Relaxed surfaces of Ba4Ge2O (P21/m)

Miller indices refer to the conventional cell with roughly a = 8.0 Å, b = 7.6 Å, c = 8.6 Å, beta = 103.9°. A slab's termination, or an adsorbate's site, needn't be the most stable one. Unless it was free, the lattice is the bulk crystal's, which may come from another functional.

A (010) slab (16 Ba, 8 Ge and 4 O atoms), relaxed in r2SCAN:
28
Lattice="7.9092 0 0 -2.0655 8.2889 0 0 0 30.6919" pbc="T T F"
Ba 6.075 0.013 8.168
Ba 2.736 4.235 9.385
O 4.223 6.227 9.474
Ge -0.31 2.08 10.109
Ba 6.597 5.245 10.159
Ge 5.136 2.25 10.716
Ba 2.255 0.553 11.526
Ba 3.917 7.442 11.715
Ba -0.239 3.093 13.428
O 2.049 2.047 13.546
Ge 1.202 6.157 13.471
Ge -1.409 6.324 13.513
Ba 3.824 3.699 13.651
Ba 3.815 7.84 15.321
Ba 2.028 0.449 15.371
Ba 2.02 4.589 17.041
O 3.795 6.242 17.146
Ge 7.253 1.965 17.179
Ge 4.642 2.132 17.221
Ba 6.083 5.196 17.264
Ba 1.927 0.846 18.977
Ba 3.589 7.736 19.166
Ge 0.708 6.038 19.976
Ba -0.753 3.043 20.533
Ge 6.154 6.209 20.583
O 1.621 2.062 21.218
Ba 3.107 4.054 21.307
Ba -0.231 8.276 22.524

A (010) slab with Ba4O2 beyond the crystal's formula (28 Ba, 12 Ge and 8 O atoms), relaxed in r2SCAN:
48
Lattice="8.5424 0 0 3.8248 15.349 0 0 0 30.6765" pbc="T T F"
Ba 7.62 1.751 9.171
Ba 6.771 5.725 9.223
O 6.077 3.459 9.291
Ba 2.217 6.591 9.628
Ba 3.42 12.677 9.936
Ba 7.095 10.804 11.065
Ba 4.685 3.315 11.28
O 3.568 5.625 11.3
O 5.481 12.679 11.299
Ge 10.374 15.082 11.654
Ge 8.35 7.466 11.787
Ba 6.978 14.772 11.845
Ba 5.065 7.495 12.304
Ge 9.559 12.769 12.395
Ge 7.433 5.175 12.482
Ba 8.549 1.902 13.393
Ba 2.041 5.3 13.356
Ba 10.434 9.619 13.359
Ba 4.16 12.864 13.501
Ba 5.536 0.081 15.338
O 7.05 2.069 15.338
Ge 2.851 2.261 15.338
Ba 5.801 4.177 15.338
Ge 3.786 7.487 15.338
Ba 7.502 7.777 15.338
O 8.984 9.789 15.338
Ge 4.751 9.878 15.338
Ba 7.767 11.873 15.338
Ge 5.864 15.153 15.338
Ba 4.16 12.864 17.176
Ba 8.549 1.902 17.283
Ba 2.041 5.3 17.32
Ba 10.434 9.619 17.318
Ge 7.433 5.175 18.194
Ge 9.559 12.769 18.281
Ba 5.065 7.495 18.373
Ba 6.978 14.772 18.832
Ge 8.35 7.466 18.889
Ge 10.374 15.082 19.022
Ba 4.685 3.315 19.396
O 3.568 5.625 19.376
O 5.481 12.679 19.377
Ba 7.095 10.804 19.611
Ba 3.42 12.677 20.74
Ba 2.217 6.591 21.048
O 6.077 3.459 21.385
Ba 7.62 1.751 21.506
Ba 6.771 5.725 21.453

A (010) slab with Ba2 beyond the crystal's formula (26 Ba, 12 Ge and 6 O atoms), relaxed in r2SCAN:
44
Lattice="8.5424 0 0 3.8248 15.349 0 0 0 26.9728" pbc="T T F"
Ba 4.511 13.191 7.876
Ba 10.867 9.365 7.983
Ba 8.877 2.358 8.055
O 6.833 2.514 9.446
Ba 5.243 4.425 9.361
O 9.043 9.845 9.571
Ba 7.857 11.981 9.642
Ge 1.929 0.048 9.82
Ba 5.328 0.452 9.874
Ge 4.065 7.82 10.147
Ba 7.336 7.984 10.091
Ge 4.861 10.344 10.1
Ge 2.719 2.394 10.536
Ba 1.87 5.625 11.518
Ba 3.664 13.341 11.586
Ba 8.134 2.325 11.665
Ba 10.399 9.823 11.688
Ge 6.364 0.011 13.486
Ba 4.45 3.2 13.486
Ge 7.606 5.214 13.486
O 3.359 5.358 13.486
Ba 4.977 7.255 13.486
Ge 8.438 7.69 13.486
Ba 6.434 11.001 13.486
Ge 9.408 12.832 13.486
O 5.214 13.093 13.486
Ba 6.762 15.068 13.486
Ba 8.134 2.325 15.308
Ba 10.399 9.823 15.284
Ba 3.664 13.341 15.387
Ba 1.87 5.625 15.455
Ge 2.719 2.394 16.437
Ge 4.065 7.82 16.825
Ba 7.336 7.984 16.882
Ge 4.861 10.344 16.873
Ba 5.328 0.452 17.099
Ge 1.929 0.048 17.153
Ba 7.857 11.981 17.331
O 9.043 9.845 17.402
O 6.833 2.514 17.527
Ba 5.243 4.425 17.612
Ba 8.877 2.358 18.918
Ba 10.867 9.365 18.99
Ba 4.511 13.191 19.097

A (010) slab with Ba4O2 beyond the crystal's formula (16 Ba, 6 Ge and 5 O atoms), relaxed in r2SCAN:
27
Lattice="7.9092 0 0 -2.0655 8.2889 0 0 0 30.6765" pbc="T T F"
Ba 1.418 1.308 8.963
Ba 5.029 3.388 9.06
O 2.69 3.236 9.206
Ba 3.596 7.654 9.778
Ba 2.13 4.192 11.413
Ge 7.168 1.894 11.494
O 3.895 6.019 11.473
Ba 6.224 5.167 12.189
Ge 4.749 2.153 12.334
Ba 1.87 0.409 13.368
Ba 3.518 7.487 13.503
O 1.686 1.913 15.338
Ba -0.604 2.886 15.338
Ba 3.478 3.57 15.338
Ge 0.803 6.001 15.338
Ge 6.111 6.314 15.338
Ba 3.518 7.487 17.173
Ba 1.87 0.409 17.309
Ge 4.749 2.153 18.342
Ba 6.224 5.167 18.487
Ge 7.168 1.894 19.182
O 3.895 6.019 19.203
Ba 2.13 4.192 19.264
Ba 3.596 7.654 20.899
O 2.69 3.236 21.471
Ba 5.029 3.388 21.616
Ba 1.418 1.308 21.714

A (010) slab with Ba2 beyond the crystal's formula (26 Ba, 12 Ge and 6 O atoms), relaxed in r2SCAN:
44
Lattice="8.5424 0 0 3.8248 15.349 0 0 0 30.6765" pbc="T T F"
Ba 6.745 6.626 9.023
Ba 2.003 5.879 9.799
Ba 11.763 13.168 9.963
Ba 5.003 3.229 11.195
Ba 6.845 10.92 11.165
O 5.264 12.857 11.312
O 3.493 5.193 11.544
Ge 8.338 7.569 11.712
Ge 7.538 5.103 11.867
Ge 10.176 15.168 11.922
Ba 6.871 14.897 11.995
Ba 5 7.256 12.276
Ge 9.397 12.783 12.392
Ba 8.453 1.913 13.343
Ba 10.404 9.632 13.35
Ba 1.921 5.219 13.485
Ba 3.992 12.921 13.53
Ba 5.457 0.137 15.338
O 7.008 2.175 15.338
Ge 2.74 2.282 15.338
Ba 5.682 4.162 15.338
Ge 3.774 7.461 15.338
Ba 7.444 7.863 15.338
O 8.937 9.807 15.338
Ge 4.717 9.889 15.338
Ba 7.679 11.889 15.338
Ge 5.744 15.178 15.338
Ba 3.992 12.921 17.147
Ba 1.921 5.219 17.191
Ba 8.453 1.913 17.334
Ba 10.404 9.632 17.327
Ge 9.397 12.783 18.284
Ba 5 7.256 18.401
Ba 6.871 14.897 18.681
Ge 7.538 5.103 18.809
Ge 10.176 15.168 18.754
Ge 8.338 7.569 18.964
O 3.493 5.193 19.133
O 5.264 12.857 19.364
Ba 5.003 3.229 19.481
Ba 6.845 10.92 19.512
Ba 11.763 13.168 20.713
Ba 2.003 5.879 20.878
Ba 6.745 6.626 21.654

A (010) slab with Ba4O2 beyond the crystal's formula (16 Ba, 6 Ge and 5 O atoms), relaxed in r2SCAN:
27
Lattice="7.9092 0 0 -2.0655 8.2889 0 0 0 30.6765" pbc="T T F"
Ba -0.736 3.375 8.779
O 1.591 3.153 8.949
Ba 2.565 1.065 8.968
Ba 4.362 7.599 9.735
Ba 2.296 4.222 11.114
Ge 4.824 1.937 11.337
O 4.022 6.06 11.549
Ge 7.38 1.772 11.817
Ba 6.217 4.955 12.247
Ba 1.943 0.365 13.345
Ba 3.553 7.612 13.406
O 1.903 1.896 15.338
Ba -0.43 2.823 15.338
Ba 3.339 3.816 15.338
Ge 0.8 5.969 15.338
Ge 6.105 6.265 15.338
Ba 1.943 0.365 17.331
Ba 3.553 7.612 17.271
Ba 6.217 4.955 18.429
Ge 7.38 1.772 18.859
O 4.022 6.06 19.128
Ge 4.824 1.937 19.34
Ba 2.296 4.222 19.563
Ba 4.362 7.599 20.941
Ba 2.565 1.065 21.709
O 1.591 3.153 21.727
Ba -0.736 3.375 21.898
